Relaxed structures: I4/mmm RbAgO(110) on F-43m GaP(110)

2 cells of RbAgO(110) on 4 of GaP(110), with [1-1-1] along [1-10]; the film is strained by +4.2% and −1.0% in the plane and −1.0% along its normal. The learned potential PET-MAD placed the film on the substrate, for up to three pairs of terminations. DFT then relaxed up to 6 Å on each side of the interface, with the rest of the substrate held and the rest of the film rigid, and the same atoms of each slab alone.

The interface (24 Ag, 40 Ga, 24 O, 40 P and 24 Rb atoms), relaxed in r2SCAN+rVV10:
152
Lattice="-7.6854 0 0 -3.8427 -10.8689 0 0 0 53.76" pbc="T T F"
P -7.692 -9.667 7.437
P -3.849 -9.667 7.437
P -7.692 -4.232 7.437
P -3.849 -4.232 7.437
Ga -9.613 -8.53 8.037
Ga -5.77 -8.53 8.037
Ga -5.77 -3.096 8.037
Ga -1.927 -3.096 8.037
Ga -7.686 -5.433 9.486
Ga -3.843 -5.433 9.486
Ga -3.843 0.001 9.486
Ga 0 0.001 9.486
P -9.609 -6.791 9.572
P -5.766 -6.791 9.572
P -5.766 -1.357 9.572
P -1.924 -1.357 9.572
P -7.686 -9.533 11.464
P -3.843 -9.533 11.464
Ga -9.606 -8.165 11.501
Ga -5.763 -8.165 11.501
P -7.686 -4.099 11.464
P -3.843 -4.099 11.464
Ga -5.763 -2.731 11.501
Ga -1.92 -2.731 11.501
P -9.607 -6.793 13.4
P -5.764 -6.793 13.4
Ga -7.685 -5.434 13.4
Ga -3.843 -5.434 13.4
P -5.764 -1.359 13.4
P -1.921 -1.359 13.4
Ga -3.843 0 13.4
Ga 0 0 13.4
P -7.685 -9.51 15.321
P -3.843 -9.51 15.321
Ga -9.607 -8.152 15.321
Ga -5.764 -8.152 15.321
P -7.685 -4.076 15.321
P -3.843 -4.076 15.321
Ga -5.764 -2.717 15.321
Ga -1.921 -2.717 15.321
P -9.607 -6.793 17.242
P -5.764 -6.793 17.242
Ga -7.685 -5.434 17.242
Ga -3.843 -5.434 17.242
P -5.764 -1.359 17.242
P -1.921 -1.359 17.242
Ga -3.843 0 17.242
Ga 0 0 17.242
P -7.685 -9.51 19.164
P -3.843 -9.51 19.164
Ga -9.607 -8.152 19.164
Ga -5.764 -8.152 19.164
P -7.685 -4.076 19.164
P -3.843 -4.076 19.164
Ga -5.764 -2.717 19.164
Ga -1.921 -2.717 19.164
P -9.595 -6.797 21.087
P -5.762 -6.796 21.091
Ga -7.68 -5.425 21.115
Ga -3.835 -5.439 21.074
P -5.774 -1.384 21.098
P -1.924 -1.387 21.107
Ga -3.849 -0.019 21.077
Ga -0.007 -0.016 21.07
P -7.691 -9.497 23.006
P -3.842 -9.482 22.981
Ga -5.781 -8.137 23.04
P -3.842 -4.058 23.017
Ga -9.611 -8.108 23.054
P -7.685 -4.121 23.11
Ga -5.789 -2.728 23.055
Ga -1.881 -2.716 23.085
Ga -3.92 -5.831 24.505
Ga -7.627 -0.282 24.575
Ga -3.758 -0.346 24.568
Ga -7.735 -5.689 24.914
P -9.691 -6.958 25.099
P -5.815 -6.995 25.091
P -5.705 -1.473 25.052
P -1.836 -1.481 25.121
Rb -3.151 -3.461 27.538
Rb -8.808 -9.012 27.646
Ag -7.523 -5.266 27.699
Ag -5.634 -10.762 27.91
O -3.703 -10.025 27.939
O -9.411 -5.954 27.941
O -5.615 -4.608 27.886
Rb -4.234 -7.206 27.95
O -3.722 -0.646 27.987
Rb -6.387 -1.766 28.146
Ag -5.633 -4.61 29.929
Ag -3.705 -9.991 29.982
Ag -9.327 -6.02 29.967
Ag -3.638 -0.668 30.013
O -3.665 -9.962 32.029
O -9.36 -6.126 32.012
Ag -7.466 -5.332 32.042
O -5.572 -4.54 31.975
Ag -5.559 -10.77 32.071
Rb -8.648 -8.93 32.142
Rb -4.379 -7.164 32.143
Rb -2.884 -3.495 32.142
Rb -6.301 -1.729 32.143
O -3.61 -0.703 32.06
Rb -11.105 -9.882 34.773
Rb -9.606 -6.211 34.774
Rb -5.341 -4.447 34.773
Rb -3.841 -0.776 34.774
O -8.413 -8.854 34.904
Ag -6.513 -8.044 34.892
O -4.609 -7.238 34.905
O -2.649 -3.42 34.904
Ag -8.434 -2.61 34.892
O -6.531 -1.804 34.905
Ag -8.424 -8.855 36.947
Ag -4.601 -7.239 36.945
Ag -2.66 -3.421 36.947
Ag -6.523 -1.804 36.945
O -8.415 -8.846 38.989
Ag -6.515 -8.041 39.003
O -4.612 -7.24 38.986
O -2.651 -3.412 38.989
Ag -8.436 -2.607 39.003
O -6.533 -1.806 38.986
Rb -11.104 -9.881 39.123
Rb -9.609 -6.213 39.121
Rb -5.34 -4.446 39.123
Rb -3.845 -0.778 39.121
Rb -8.645 -8.928 41.753
Rb -4.38 -7.165 41.752
Rb -2.881 -3.494 41.753
Rb -6.301 -1.73 41.752
Ag -5.552 -10.762 41.871
O -3.649 -9.955 41.884
O -9.374 -6.137 41.883
Ag -7.473 -5.327 41.871
O -5.57 -4.521 41.884
O -3.61 -0.702 41.883
Ag -3.649 -9.942 43.926
Ag -9.385 -6.133 43.927
Ag -5.571 -4.508 43.926
Ag -3.62 -0.699 43.927
Ag -5.565 -10.745 45.999
O -3.664 -9.934 45.968
O -9.383 -6.129 45.971
Ag -7.487 -5.311 45.999
O -5.585 -4.5 45.968
O -3.619 -0.694 45.971
Rb -8.754 -8.966 46.257
Rb -4.293 -7.103 46.253
Rb -2.99 -3.531 46.257
Rb -6.215 -1.669 46.253

The strained slab of I4/mmm RbAgO(110) alone (24 Ag, 24 O and 24 Rb atoms), relaxed in r2SCAN+rVV10:
72
Lattice="-7.6854 0 0 -3.8427 -10.8689 0 0 0 32" pbc="T T F"
Rb -8.759 -8.966 6.74
Rb -4.288 -7.102 6.751
Rb -2.994 -3.533 6.755
Rb -6.208 -1.669 6.753
Ag -5.562 -10.748 6.969
O -3.668 -9.938 6.974
O -9.377 -6.126 6.975
Ag -7.484 -5.315 6.97
O -5.59 -4.505 6.977
O -3.613 -0.689 6.975
Ag -3.663 -9.955 9.02
Ag -9.372 -6.128 9.02
Ag -5.586 -4.522 9.022
Ag -3.607 -0.692 9.02
Ag -5.55 -10.768 11.086
O -3.652 -9.969 11.063
O -9.372 -6.132 11.063
Ag -7.474 -5.334 11.087
O -5.575 -4.535 11.065
O -3.606 -0.698 11.063
Rb -8.645 -8.932 11.189
Rb -4.376 -7.166 11.191
Rb -2.881 -3.498 11.189
Rb -6.298 -1.732 11.191
Rb -11.102 -9.884 13.82
Rb -9.603 -6.214 13.822
Rb -5.338 -4.45 13.82
Rb -3.838 -0.779 13.822
Ag -6.51 -8.047 13.939
Ag -8.431 -2.613 13.939
O -8.41 -8.857 13.952
O -4.607 -7.241 13.952
O -2.646 -3.422 13.952
O -6.528 -1.806 13.952
Ag -8.421 -8.858 15.995
Ag -4.598 -7.242 15.993
Ag -2.658 -3.423 15.995
Ag -6.52 -1.807 15.993
O -8.413 -8.849 18.037
O -4.609 -7.243 18.034
O -2.648 -3.414 18.037
O -6.53 -1.808 18.034
Ag -6.512 -8.044 18.05
Ag -8.433 -2.61 18.05
Rb -11.101 -9.883 18.17
Rb -9.606 -6.215 18.168
Rb -5.337 -4.449 18.17
Rb -3.842 -0.781 18.168
Rb -8.642 -8.931 20.8
Rb -4.377 -7.167 20.799
Rb -2.878 -3.496 20.8
Rb -6.298 -1.733 20.799
Ag -5.549 -10.764 20.918
O -3.646 -9.958 20.931
O -9.371 -6.139 20.931
Ag -7.471 -5.33 20.918
O -5.567 -4.524 20.931
O -3.607 -0.705 20.931
Ag -3.647 -9.945 22.973
Ag -9.382 -6.136 22.974
Ag -5.568 -4.511 22.973
Ag -3.618 -0.702 22.974
Ag -5.562 -10.748 25.047
O -3.661 -9.937 25.015
O -9.38 -6.132 25.019
Ag -7.484 -5.314 25.047
O -5.582 -4.503 25.015
O -3.616 -0.697 25.019
Rb -8.751 -8.969 25.305
Rb -4.29 -7.106 25.301
Rb -2.987 -3.534 25.305
Rb -6.212 -1.672 25.301
